Relaxed structures from a DFT study of one Ti atom on free-standing pristine hexagonal bilayer SiO2

They can include metastable forms and reference structures, such as a clean host or a free molecule. Learned potentials proposed many of the starting structures, and made any amorphous part.

A slab (O56Si28Ti), relaxed in r2SCAN+rVV10:
85
Lattice="13.1546 4.5569 0 -10.5236 9.1137 0 0 0 18" pbc="T T F"
O -1.322 2.287 5.972
O 1.311 2.271 5.984
O 3.942 2.288 5.981
O -5.252 4.558 5.98
O 0.01 4.556 5.98
O 5.273 4.557 5.982
O 10.531 4.558 5.983
O -6.585 6.826 5.98
O -3.954 6.847 5.98
O -1.323 6.824 5.979
O 1.308 6.844 5.98
O 3.94 6.825 5.982
O 6.57 6.846 5.982
O 9.201 6.827 5.981
O -7.883 9.114 5.972
O -2.619 9.114 5.98
O 2.64 9.112 5.981
O -3.952 11.382 5.98
O -1.321 11.402 5.979
O 1.31 11.383 5.972
O 3.94 11.399 5.984
Si 2.632 1.517 6.514
Si -0.003 3.037 6.514
Si 5.263 3.038 6.518
Si -5.263 6.077 6.517
Si -0.002 6.075 6.516
Si 5.261 6.076 6.519
Si 10.524 6.078 6.514
Si -7.894 7.597 6.514
Si -2.632 7.595 6.517
Si 2.629 7.593 6.518
Si 7.891 7.596 6.518
Si -2.63 10.632 6.517
Si 2.627 10.632 6.514
Si 0.001 12.151 6.514
O 2.636 1.509 8.127
O -0.012 3.035 8.126
O 5.264 3.038 8.129
O -5.264 6.078 8.128
O -0.003 6.074 8.128
O 5.261 6.076 8.131
O 10.528 6.087 8.126
O -7.891 7.606 8.126
O -2.632 7.595 8.128
O 2.628 7.593 8.129
O 7.891 7.598 8.129
O -2.629 10.632 8.128
O 2.618 10.632 8.127
O 0.007 12.143 8.126
Si 2.634 1.521 9.736
Si -0.001 3.038 9.736
Si 5.266 3.037 9.741
Si -5.263 6.08 9.74
Si -0.005 6.074 9.739
Si 5.261 6.076 9.742
Si 10.519 6.079 9.736
Si -7.893 7.595 9.736
Si -2.632 7.595 9.74
Si 2.626 7.591 9.741
Si 7.89 7.6 9.741
Si -2.628 10.631 9.74
Si 2.629 10.628 9.736
Si -0.001 12.151 9.735
O -1.254 2.167 10.284
O 4.004 2.181 10.271
O 1.378 2.386 10.267
O 6.633 2.367 10.274
O -0.115 4.554 10.27
O 5.163 4.556 10.274
O 10.398 4.558 10.267
O 1.362 6.742 10.273
O -3.898 6.751 10.273
O 6.626 6.752 10.274
O -6.524 6.936 10.271
O -1.268 6.921 10.273
O 3.993 6.921 10.274
O 9.263 6.935 10.271
O -8.021 9.115 10.285
O -2.73 9.113 10.273
O 2.516 9.112 10.271
O 7.787 9.119 10.273
O -1.257 11.295 10.271
O 4.007 11.284 10.267
O 1.379 11.502 10.284
Ti 13.153 4.556 12.028

A slab (O56Si28Ti, net moment 2 μB), relaxed in r2SCAN+rVV10:
85
Lattice="13.1546 4.5569 0 -10.5236 9.1137 0 0 0 18" pbc="T T F"
O -1.307 2.298 5.62
O 1.324 2.278 5.629
O 3.955 2.299 5.617
O -5.235 4.566 5.617
O 0.027 4.566 5.629
O 5.289 4.566 5.618
O 10.55 4.566 5.629
O -6.569 6.834 5.619
O -1.308 6.833 5.617
O 3.954 6.834 5.618
O 9.217 6.832 5.629
O -3.939 6.855 5.619
O 1.324 6.855 5.616
O 6.585 6.854 5.616
O -7.866 9.123 5.617
O -2.604 9.122 5.619
O 2.658 9.123 5.618
O -3.938 11.391 5.618
O -1.307 11.411 5.617
O 1.325 11.391 5.617
O 3.955 11.412 5.619
Si 2.648 1.527 6.156
Si 0.013 3.046 6.162
Si 5.277 3.047 6.155
Si -5.248 6.084 6.156
Si 0.014 6.088 6.156
Si 5.276 6.085 6.155
Si 10.54 6.086 6.162
Si -7.878 7.604 6.156
Si -2.617 7.603 6.155
Si 2.645 7.604 6.155
Si 7.905 7.605 6.156
Si -2.616 10.642 6.155
Si 2.646 10.642 6.155
Si 0.015 12.157 6.156
O 2.654 1.525 7.768
O -0.001 3.04 7.776
O 5.276 3.047 7.766
O -5.248 6.082 7.767
O 0.014 6.095 7.767
O 5.276 6.085 7.766
O 10.553 6.093 7.776
O -7.878 7.606 7.767
O -2.617 7.603 7.767
O 2.644 7.603 7.766
O 7.899 7.607 7.767
O -2.615 10.642 7.766
O 2.646 10.643 7.767
O 0.015 12.151 7.767
Si 2.656 1.524 9.379
Si 5.279 3.048 9.378
Si 0.028 3.055 9.386
Si -5.248 6.084 9.379
Si 0.013 6.097 9.378
Si 5.273 6.084 9.378
Si 10.526 6.076 9.386
Si -7.877 7.604 9.379
Si -2.62 7.604 9.379
Si 2.646 7.605 9.378
Si 7.897 7.607 9.378
Si -2.617 10.64 9.379
Si 2.649 10.641 9.379
Si 0.016 12.148 9.378
O 1.313 2.243 9.911
O -1.325 2.328 9.936
O 3.942 2.328 9.916
O -5.201 4.566 9.916
O 0.064 4.574 9.91
O 5.326 4.566 9.913
O 10.589 4.557 9.91
O -6.588 6.801 9.914
O -1.328 6.806 9.916
O 3.932 6.796 9.913
O 9.19 6.802 9.91
O -3.957 6.884 9.914
O 1.303 6.896 9.916
O 6.561 6.889 9.916
O -7.825 9.121 9.917
O -2.575 9.122 9.914
O 2.704 9.123 9.913
O -3.952 11.364 9.914
O -1.323 11.435 9.916
O 1.308 11.352 9.916
O 3.937 11.446 9.914
Ti -1.32 2.311 12.384

A slab (O56Si28Ti, net moment 2 μB), relaxed in r2SCAN+rVV10:
85
Lattice="13.1546 4.5569 0 -10.5236 9.1137 0 0 0 18" pbc="T T F"
O 1.301 2.238 6.836
O -1.357 2.356 6.847
O 10.571 4.547 6.836
O -5.184 4.55 6.843
O 0.074 4.554 6.848
O 3.92 6.77 6.844
O 9.182 6.769 6.847
O -3.98 6.893 6.844
O 1.283 6.896 6.844
O -7.759 9.12 6.824
O -2.562 9.107 6.85
O -3.982 11.324 6.848
O 1.25 11.28 6.822
O 3.915 11.454 6.813
O 3.917 2.353 6.853
O 5.349 4.559 6.85
O -6.617 6.759 6.896
O -1.346 6.772 6.853
O 6.55 6.898 6.853
O 2.722 9.111 6.896
O -1.356 11.446 6.854
Si 2.64 1.525 7.38
Si 0.005 3.03 7.386
Si 5.271 3.041 7.387
Si -5.247 6.062 7.389
Si 0.005 6.069 7.385
Si 5.272 6.076 7.386
Si 10.535 6.066 7.386
Si -7.893 7.609 7.367
Si -2.628 7.589 7.386
Si 2.637 7.576 7.389
Si 7.907 7.588 7.385
Si -2.634 10.625 7.387
Si 2.625 10.642 7.367
Si -0.003 12.145 7.379
O 2.652 1.514 8.998
O 5.276 3.044 8.998
O 0.023 3.068 8.998
O -5.235 6.061 8.998
O 0.012 6.082 8.997
O 5.261 6.08 8.998
O 10.491 6.068 8.998
O -2.638 7.586 8.998
O 2.635 7.564 8.998
O 7.9 7.6 8.998
O -8.007 7.65 8.999
O -2.638 10.621 8.998
O 2.646 10.761 8.999
O 0.003 12.131 8.998
Ti 2.87 13.246 8.991
Si 2.638 1.524 10.617
Si 0.004 3.03 10.609
Si 5.27 3.041 10.609
Si -5.246 6.062 10.607
Si 0.004 6.069 10.61
Si 5.271 6.076 10.61
Si 10.535 6.067 10.61
Si -7.894 7.608 10.63
Si -2.628 7.589 10.61
Si 2.636 7.576 10.607
Si 7.906 7.588 10.61
Si -2.634 10.625 10.609
Si 2.626 10.642 10.631
Si -0.003 12.146 10.617
O 3.923 2.34 11.144
O 0.06 4.553 11.148
O 5.334 4.559 11.146
O -6.608 6.773 11.101
O -1.339 6.784 11.142
O 9.188 6.779 11.149
O 6.556 6.887 11.143
O -2.576 9.107 11.146
O 2.705 9.11 11.101
O -3.975 11.337 11.149
O -1.349 11.434 11.143
O 1.307 2.25 11.161
O -1.353 2.348 11.15
O 10.557 4.548 11.161
O -5.198 4.55 11.152
O 3.926 6.782 11.152
O -3.973 6.881 11.153
O 1.29 6.883 11.151
O -7.776 9.12 11.174
O 1.259 11.295 11.176
O 3.925 11.435 11.187

A slab (O56Si28Ti), relaxed in r2SCAN+rVV10:
85
Lattice="13.1546 4.5569 0 -10.5236 9.1137 0 0 0 18" pbc="T T F"
O 10.352 4.662 6.18
O -1.278 2.144 7.127
O 3.981 2.233 7.235
O 1.345 2.277 7.229
O -5.136 4.525 7.241
O -0.076 4.521 7.235
O 5.156 4.606 7.249
O 1.328 6.777 7.226
O 6.581 6.849 7.236
O -3.939 6.898 7.247
O -1.306 6.872 7.233
O 3.957 6.998 7.243
O -1.291 11.481 7.152
O 1.404 11.712 7.228
Si -0.058 12.529 7.246
O 6.622 2.384 7.295
O 9.218 6.712 7.269
O -6.56 6.771 7.254
O -7.892 9.066 7.251
O -2.588 9.195 7.313
O 3.976 11.297 7.301
O 2.395 9.196 7.359
Si 10.549 5.789 7.46
Si -0.031 2.976 7.719
Si 2.648 1.488 7.762
Si 5.249 3.078 7.779
Si -5.21 6.05 7.774
Si -0.018 6.051 7.755
Si 5.232 6.14 7.766
Si -7.869 7.543 7.796
Si 7.944 7.548 7.76
Si -2.613 7.65 7.783
Si 2.574 7.639 7.785
Si -2.567 10.737 7.814
Si 2.559 10.733 7.829
Ti 11.675 4.183 9.219
O -0.044 2.956 9.341
O 10.658 6.01 9.3
O 2.641 1.486 9.376
O 5.212 3.073 9.391
O -5.222 6.038 9.389
O -0.005 6.063 9.369
O 5.235 6.115 9.381
O -7.855 7.557 9.408
O -2.618 7.595 9.393
O 2.598 7.571 9.392
O 7.897 7.57 9.374
O -2.575 10.756 9.435
O 2.538 10.845 9.461
O 0.01 11.713 9.61
Si 10.528 6.06 10.925
Si 2.62 1.492 10.986
Si -0.021 3.009 10.953
Si 5.22 3.048 10.998
Si -5.23 6.036 10.999
Si -0.003 6.061 10.978
Si 5.248 6.083 10.991
Si -7.862 7.564 11.017
Si -2.626 7.592 10.999
Si 2.619 7.578 10.997
Si 7.892 7.558 10.976
Si -2.655 10.656 11.045
Si 2.615 10.654 11.083
Si -0.036 11.947 11.177
O 10.759 4.481 11.327
O 1.229 2.141 11.493
O -1.393 2.356 11.517
O 3.854 2.375 11.533
O -5.115 4.51 11.529
O 0.084 4.527 11.481
O 5.332 4.566 11.531
O 9.138 6.64 11.471
O -6.596 6.709 11.541
O -1.348 6.76 11.531
O 3.896 6.764 11.544
O -3.971 6.885 11.541
O 1.268 6.885 11.537
O 6.527 6.909 11.53
O -7.775 9.092 11.536
O -2.569 9.116 11.521
O 2.725 9.106 11.495
O -4.048 11.304 11.535
O 3.928 11.454 11.574
O 1.301 11.268 11.82
O -1.442 11.46 11.789

A slab (O56Si28Ti, net moment 2 μB), relaxed in r2SCAN+rVV10:
85
Lattice="13.1546 4.5569 0 -10.5236 9.1137 0 0 0 18" pbc="T T F"
O -1.306 2.233 6.837
O 3.975 2.213 6.847
O 6.609 2.341 6.844
O 1.356 2.358 6.847
O -0.08 4.549 6.847
O 10.384 4.561 6.823
O 1.342 6.766 6.843
O 3.974 6.898 6.843
O -7.946 9.108 6.836
O -2.71 9.107 6.843
O 7.805 9.114 6.848
O 4.014 11.278 6.823
O 1.349 11.458 6.814
O 5.182 4.554 6.853
O -3.907 6.762 6.85
O 6.6 6.773 6.85
O -6.533 6.904 6.853
O -1.281 6.895 6.852
O 9.229 6.904 6.853
O 2.535 9.112 6.895
O -1.277 11.312 6.896
Si 2.62 1.514 7.386
Si -0.01 3.026 7.386
Si 5.252 3.033 7.385
Si -5.262 6.073 7.387
Si -0.006 6.063 7.385
Si 5.251 6.073 7.386
Si 10.508 6.078 7.38
Si -7.891 7.593 7.38
Si -2.633 7.589 7.386
Si 2.619 7.577 7.389
Si 7.877 7.597 7.387
Si -2.65 10.621 7.389
Si 2.637 10.642 7.367
Si -0.002 12.164 7.367
O 2.663 1.516 8.997
O 5.267 3.033 8.997
O -0.029 3.062 8.997
O -5.257 6.07 8.998
O 0.001 6.075 8.997
O 5.243 6.079 8.997
O 10.496 6.07 8.998
O -7.895 7.578 8.998
O -2.635 7.6 8.997
O 2.625 7.567 8.998
O 7.872 7.598 8.998
O -2.661 10.616 8.997
O 2.617 10.761 8.999
O 0.113 12.207 8.999
Ti 2.385 13.243 8.99
Si 2.619 1.514 10.609
Si -0.009 3.026 10.609
Si 5.252 3.032 10.609
Si -5.262 6.073 10.609
Si -0.007 6.063 10.609
Si 5.252 6.072 10.61
Si 10.51 6.079 10.617
Si -7.891 7.594 10.617
Si -2.633 7.589 10.609
Si 2.62 7.576 10.607
Si 7.878 7.597 10.609
Si -2.65 10.621 10.606
Si 2.636 10.642 10.631
Si -0.001 12.163 10.63
O 3.966 2.229 11.147
O -0.062 4.549 11.148
O 5.203 4.553 11.142
O -3.918 6.78 11.146
O 6.59 6.79 11.146
O -6.544 6.886 11.144
O -1.291 6.878 11.143
O 9.219 6.885 11.144
O 2.559 9.111 11.102
O 7.827 9.113 11.149
O -1.289 11.332 11.101
O -1.315 2.251 11.161
O 1.349 2.346 11.151
O 6.598 2.324 11.151
O 10.409 4.561 11.175
O 1.332 6.783 11.152
O 3.964 6.879 11.153
O -7.925 9.11 11.161
O -2.689 9.107 11.152
O 4.002 11.299 11.176
O 1.334 11.432 11.186

A slab (O56Si28Ti), relaxed in r2SCAN+rVV10:
85
Lattice="13.1546 4.5569 0 -10.5236 9.1137 0 0 0 18" pbc="T T F"
O 3.94 2.261 6.85
O 0.001 4.558 6.824
O -6.556 6.839 6.835
O -1.309 6.843 6.848
O 1.316 6.832 6.845
O 3.941 6.825 6.849
O 9.188 6.832 6.834
O 2.627 9.108 6.826
O -1.306 11.403 6.849
O -1.333 2.297 6.857
O 1.308 2.274 6.858
O 6.579 2.278 6.877
O 5.251 4.54 6.867
O 10.525 4.566 6.862
O -3.93 6.836 6.858
O 6.562 6.829 6.857
O -7.897 9.102 6.867
O -2.622 9.126 6.866
O 7.891 9.112 6.853
O 1.326 11.395 6.862
O 3.966 11.367 6.859
Si 2.619 1.509 7.39
Si -0.007 3.044 7.38
Si 5.25 3.021 7.401
Si -5.248 6.076 7.387
Si 0.001 6.071 7.377
Si 5.25 6.063 7.393
Si 10.508 6.088 7.384
Si -7.878 7.579 7.386
Si -2.619 7.604 7.392
Si 2.629 7.595 7.379
Si 7.879 7.592 7.386
Si -2.617 10.646 7.401
Si 2.639 10.622 7.381
Si 0.012 12.16 7.389
O 2.648 1.531 9.006
O 5.232 3.005 9.016
O -0.004 3.099 8.991
O -5.237 6.073 9.001
O -0.002 6.064 8.99
O 5.24 6.053 9.005
O 10.45 6.121 8.996
O -7.819 7.544 8.998
O -2.608 7.614 9.005
O 2.631 7.601 8.992
O 7.866 7.595 9
O 2.637 10.563 8.993
O -2.597 10.662 9.015
O -0.02 12.144 9.005
Si 2.583 1.48 10.603
Si 5.233 3.004 10.626
Si -0.046 3.051 10.592
Si -5.221 6.081 10.611
Si 0.015 6.063 10.602
Si 5.227 6.058 10.615
Si 10.498 6.137 10.597
Si -7.866 7.534 10.598
Si -2.595 7.608 10.615
Si 2.611 7.597 10.603
Si 7.852 7.586 10.611
Si 2.672 10.61 10.594
Si -2.596 10.662 10.625
Si 0.049 12.194 10.602
O -5.242 4.554 11.143
O -1.309 6.8 11.148
O 1.302 6.849 11.146
O 3.916 6.826 11.149
Ti 0.003 0.002 11.165
O 1.206 2.163 11.176
O 3.904 2.23 11.164
O -1.472 2.529 11.167
O 5.223 4.532 11.153
O 0.111 4.553 11.151
O 10.669 4.613 11.172
O 9.115 6.744 11.156
O -3.912 6.849 11.151
O -6.504 6.889 11.162
O 6.521 6.855 11.15
O -8.014 9.06 11.173
O -2.552 9.134 11.151
O 2.554 9.108 11.157
O 4.075 11.184 11.173
O -3.951 11.376 11.153
O -1.282 11.461 11.163
O 1.415 11.49 11.172

A slab (O56Si28Ti, net moment 2 μB), relaxed in r2SCAN+rVV10:
85
Lattice="13.1546 4.5569 0 -10.5236 9.1137 0 0 0 18" pbc="T T F"
O 1.245 2.231 6.84
O 10.735 4.555 6.843
Ti -10.272 9.109 6.808
O -7.924 9.107 6.85
O 3.872 11.452 6.841
O 3.893 2.317 6.862
O -1.424 2.486 6.859
O -5.17 4.545 6.876
O 5.34 4.533 6.876
O 0.114 4.591 6.865
O 3.895 6.717 6.879
O 9.149 6.7 6.867
O -6.626 6.767 6.86
O -1.366 6.77 6.876
O -3.998 6.925 6.875
O 1.265 6.943 6.884
O 6.528 6.898 6.873
O -2.521 9.132 6.875
O 2.779 9.087 6.869
O 1.198 11.168 6.861
O -4.004 11.296 6.877
O -1.382 11.543 6.872
Si 2.606 1.535 7.429
Si 5.251 3.016 7.412
Si -0.028 3.086 7.422
Si -5.261 6.07 7.404
Si -0.001 6.102 7.416
Si 5.263 6.053 7.411
Si 10.544 6.079 7.41
Si -7.907 7.565 7.425
Si -2.634 7.612 7.408
Si 2.645 7.579 7.419
Si 7.897 7.572 7.404
Si 2.604 10.589 7.424
Si -2.621 10.654 7.408
Si 0.022 12.146 7.413
O 2.664 1.549 9.025
O 5.237 3.018 9.022
O 0.016 3.118 9.023
O -5.276 6.076 9.015
O -0.006 6.09 9.027
O 5.268 6.058 9.022
O 10.486 6.082 9.014
O -7.853 7.555 9.022
O -2.639 7.606 9.018
O 2.643 7.582 9.03
O 7.897 7.584 9.015
O -2.623 10.644 9.019
O 2.644 10.556 9.026
O -0.034 12.141 9.017
Si 2.626 1.521 10.641
Si 5.255 3.028 10.636
Si -0.002 3.053 10.635
Si -5.264 6.072 10.629
Si -0.003 6.082 10.64
Si 5.266 6.066 10.634
Si 10.526 6.072 10.625
Si -7.893 7.585 10.638
Si -2.634 7.601 10.63
Si 2.637 7.587 10.643
Si 7.898 7.586 10.627
Si -2.625 10.639 10.632
Si 2.631 10.615 10.637
Si 0.003 12.152 10.628
O -1.322 2.295 11.15
O 1.311 2.283 11.165
O 3.941 2.274 11.189
O 5.267 4.547 11.169
O -5.255 4.551 11.158
O 0 4.567 11.189
O 10.54 4.555 11.165
O -6.578 6.827 11.18
O -3.951 6.839 11.16
O -1.321 6.84 11.17
O 1.315 6.838 11.176
O 3.949 6.819 11.175
O 6.579 6.832 11.165
O 9.208 6.824 11.172
O -7.891 9.109 11.153
O -2.627 9.119 11.167
O 2.643 9.102 11.192
O -3.951 11.384 11.165
O -1.317 11.403 11.177
O 1.309 11.37 11.155
O 3.944 11.385 11.164

A slab (O56Si28Ti), relaxed in r2SCAN+rVV10:
85
Lattice="13.1546 4.5569 0 -10.5236 9.1137 0 0 0 18" pbc="T T F"
Ti 0.004 0.01 5.975
O 1.251 2.168 7.713
O -1.376 2.382 7.73
O 3.887 2.371 7.726
O -5.161 4.55 7.724
O 0.111 4.556 7.726
O 5.356 4.556 7.724
O 10.647 4.555 7.713
O -6.631 6.738 7.725
O 9.155 6.737 7.726
O -1.361 6.751 7.723
O 3.9 6.752 7.724
O -3.995 6.914 7.723
O 1.269 6.924 7.724
O 6.529 6.915 7.724
O -7.772 9.111 7.73
O -2.537 9.114 7.723
O 2.741 9.116 7.726
O -4.002 11.305 7.724
O 1.254 11.287 7.729
O -1.372 11.486 7.726
O 3.886 11.498 7.713
Si 2.631 1.518 8.262
Si 0 3.041 8.261
Si 5.257 3.039 8.257
Si -5.261 6.069 8.256
Si 0.004 6.078 8.256
Si 5.261 6.074 8.257
Si 10.522 6.075 8.262
Si -7.889 7.59 8.261
Si -2.631 7.593 8.255
Si 2.635 7.596 8.257
Si 7.892 7.589 8.258
Si -2.636 10.633 8.256
Si 2.631 10.631 8.261
Si -0.004 12.149 8.261
O 2.623 1.526 9.871
O 0.011 3.038 9.871
O 5.258 3.036 9.869
O -5.262 6.072 9.868
O 0.002 6.075 9.868
O 5.262 6.074 9.869
O 10.52 6.065 9.871
O -7.897 7.583 9.87
O -2.631 7.593 9.867
O 2.632 7.597 9.869
O 7.894 7.591 9.869
O -2.633 10.632 9.868
O 2.641 10.634 9.87
O -0.007 12.159 9.87
Si 2.628 1.519 11.483
Si 0.002 3.037 11.483
Si 5.26 3.037 11.481
Si -5.262 6.073 11.479
Si 0.001 6.076 11.48
Si 5.261 6.075 11.48
Si 10.523 6.073 11.483
Si -7.893 7.592 11.483
Si -2.631 7.593 11.478
Si 2.631 7.595 11.48
Si 7.892 7.592 11.481
Si -2.633 10.631 11.479
Si 2.632 10.633 11.483
Si -0.002 12.152 11.483
O -1.323 2.291 12.014
O 1.307 2.265 12.025
O 3.938 2.289 12.018
O -5.249 4.555 12.017
O 0.014 4.557 12.017
O 5.273 4.556 12.017
O 10.537 4.555 12.024
O -6.583 6.822 12.017
O -3.952 6.844 12.015
O -1.322 6.823 12.015
O 1.309 6.846 12.017
O 3.94 6.824 12.017
O 6.571 6.844 12.018
O 9.202 6.822 12.018
O -7.878 9.112 12.014
O -2.619 9.112 12.015
O 2.644 9.114 12.018
O -3.955 11.379 12.017
O -1.324 11.402 12.017
O 1.307 11.379 12.013
O 3.94 11.403 12.024
